Computed properties of CaInCuS3 (Cmcm)

This crystal was built from CaScCuS3 (Cmcm; itself a constructed crystal) by replacing Sc by In.

Method
The geometry is from r2SCAN (VASP, 500 eV cutoff) under symmetry constraints. Single-point runs followed with the hybrid HSE06 (VASP). Values from PBEsol (VASP) and the machine-learned potential MACE-MPA-0 follow a separate relaxation.

Computing times, on virtual CPUs of a shared AMD EPYC server
Method | k-points | One run
r2SCAN (VASP) | 7×7×3 | 6.1 min on 16 CPUs
PBEsol (VASP) | 7×7×3 | 2.3 min on 6 CPUs
HSE06 (VASP) | 4×4×2 | 22 min on 16 CPUs
MACE-MPA-0 | n/a | under 1 s on 1 CPU
One run is the wall time to compute the 12-atom cell from scratch, at fixed geometry with those k-points, plus any analysis of its bands, orbitals and charges, which differs between methods.

The formation energy's elemental references include the S8 molecule.

Structure
The crystal is orthorhombic (Cmcm). Its primitive cell in POSCAR format:
CaInCuS3
1.0
-5.3582 -3.5889 0
6.449 -0.0417 0
0 0 10.1504
S Ca In Cu
6 2 2 2
Direct
0.0842 0.9158 0.25
0.9158 0.0842 0.75
0.6376 0.3624 0.5628
0.3624 0.6376 0.4372
0.3624 0.6376 0.0628
0.6376 0.3624 0.9372
0.7528 0.2472 0.25
0.2472 0.7528 0.75
0 0 0
0 0 0.5
0.4699 0.5301 0.25
0.5301 0.4699 0.75

Ca has 6 S at 2.81 to 3.00 Å.

Properties
Property | Method and value
Band gap (eV) | r2SCAN gives 0.94, HSE06 gives 1.70, PBEsol gives 0.69
Formation energy (eV/atom) | r2SCAN gives −1.121, PBEsol gives −0.967, MACE-MPA-0 gives −0.925
Volume per atom (Å³) | r2SCAN gives 19.77, PBEsol gives 19.09, MACE-MPA-0 gives 20.13
Bulk modulus (GPa) | MACE-MPA-0 gives 51
Harmonic-mean electron mass (m_e) | r2SCAN gives 0.613, PBEsol gives 0.576

In r2SCAN the gap is indirect; the valence edge is mainly Cu d and S p; the conduction edge is mainly In s and S p.

Stability
At 0 K, MACE-MPA-0 finds a vibration that is very soft or unstable.